Relaxed structures: Fe(110) on Sc2O3(110) (bixbyite structure)

The metal film is strained to fit the substrate, and the learned potential PET-MAD placed it. DFT then relaxed the substrate's upper half and the film's two nearest planes, with the rest of the film rigid.

The substrate's slab alone (48 O and 32 Sc atoms), relaxed in r2SCAN+rVV10:
80
Lattice="-2.8328 8.0123 0 -8.4983 0 0 0 0 31.1403" pbc="T T F"
O -3.142 1.201 5.5
O -3.72 6.732 5.508
Sc -7.443 5.086 5.617
O -8.065 7.026 5.58
O -6.386 3.327 5.669
Sc -4.467 2.662 5.793
O -9.337 4.728 5.83
Sc -10.151 6.725 5.796
O -7.642 0.672 5.874
Sc -1.221 0.722 5.96
O -3.653 3.979 7
Sc -6.903 7.855 7.01
Sc -7.137 2.012 7.245
O -6.36 5.746 7.156
O -9.188 2.316 7.304
Sc -4.261 5.977 7.326
O -5.024 1.665 7.42
Sc -1.625 4.112 7.621
O -2.196 6.198 7.683
O -4.843 7.965 7.674
O -7.681 0.731 8.933
Sc -4.477 3.147 8.887
O -7.677 7.304 8.915
O -6.605 3.238 8.996
Sc -1.202 1.279 9.107
Sc -6.884 5.287 9.134
O -8.908 4.862 9.195
O -2.437 3.002 9.269
O -4.722 5.174 9.267
Sc -9.705 6.878 9.362
O -2.162 0.096 10.507
Sc -6.889 1.864 10.559
O -4.737 2.042 10.587
Sc -1.422 4.009 10.836
O -2.42 5.863 10.77
Sc -7.082 8.01 10.808
O -8.91 2.149 10.91
O -6.601 5.97 11.083
Sc -4.452 6.153 11.085
O -9.168 7.912 11.157
Sc -1.623 1.147 12.319
O -6.604 2.821 12.402
O -8.908 4.99 12.41
O -2.429 3.14 12.473
Sc -4.459 2.721 12.59
Sc -10.119 6.715 12.57
O -3.655 0.722 12.72
O -4.739 4.774 12.662
O -3.655 7.283 12.732
Sc -6.884 4.873 12.848
O -0.678 1.776 14.045
O -9.3 7.995 13.977
Sc -9.713 3.85 14.051
Sc -7.085 2.002 14.259
Sc -4.259 6.008 14.293
O -6.333 6.34 14.259
O -2.172 5.66 14.366
Sc -4.47 0.152 14.513
O -5.009 2.231 14.574
O -7.677 4.009 14.651
Sc -10.151 7.106 15.805
O -2.044 3.248 15.867
O -4.857 4.715 15.919
O -3.761 7.242 15.9
O -7.569 1.198 16.133
Sc -1.217 1.267 16.063
Sc -6.862 5.294 16.142
O -3.283 0.88 16.156
O -8.081 7.011 16.218
Sc -4.114 2.84 16.459
O -7.792 4.085 17.477
Sc -4.012 5.781 17.463
O -10.416 5.99 17.46
Sc -1.465 3.984 17.646
Sc -7.094 7.987 17.61
O -5.344 1.708 17.816
Sc -7.347 2.216 17.805
O -5.894 6.429 17.837
O -0.845 1.958 17.983
O -3.442 3.922 18.064

The strained film alone (48 Fe atoms), relaxed in r2SCAN+rVV10:
48
Lattice="-2.8328 8.0123 0 -8.4983 0 0 0 0 31.1403" pbc="T T F"
Fe -7.603 0.178 20.078
Fe -1.466 0.846 20.078
Fe -3.826 1.514 20.078
Fe -6.187 2.182 20.078
Fe -8.548 2.849 20.078
Fe -2.41 3.517 20.078
Fe -4.771 4.185 20.078
Fe -7.131 4.852 20.078
Fe -9.492 5.52 20.078
Fe -3.354 6.188 20.078
Fe -5.715 6.855 20.078
Fe -8.076 7.523 20.078
Fe -3.353 0.179 22.094
Fe -5.714 0.847 22.094
Fe -8.075 1.514 22.094
Fe -1.937 2.182 22.094
Fe -4.298 2.85 22.094
Fe -6.658 3.518 22.094
Fe -9.019 4.185 22.094
Fe -2.881 4.853 22.094
Fe -5.242 5.521 22.094
Fe -7.602 6.188 22.094
Fe -9.963 6.856 22.094
Fe -3.825 7.524 22.094
Fe -7.616 0.174 24.128
Fe -1.478 0.842 24.128
Fe -3.839 1.51 24.128
Fe -6.2 2.178 24.128
Fe -8.56 2.845 24.128
Fe -2.423 3.513 24.128
Fe -4.783 4.181 24.128
Fe -7.144 4.848 24.128
Fe -9.505 5.516 24.128
Fe -3.367 6.184 24.128
Fe -5.728 6.851 24.128
Fe -8.088 7.519 24.128
Fe -3.367 0.174 26.146
Fe -5.728 0.842 26.146
Fe -8.088 1.51 26.146
Fe -1.95 2.178 26.146
Fe -4.311 2.845 26.146
Fe -6.672 3.513 26.146
Fe -9.032 4.181 26.146
Fe -2.895 4.848 26.146
Fe -5.255 5.516 26.146
Fe -7.616 6.184 26.146
Fe -9.977 6.851 26.146
Fe -3.839 7.519 26.146
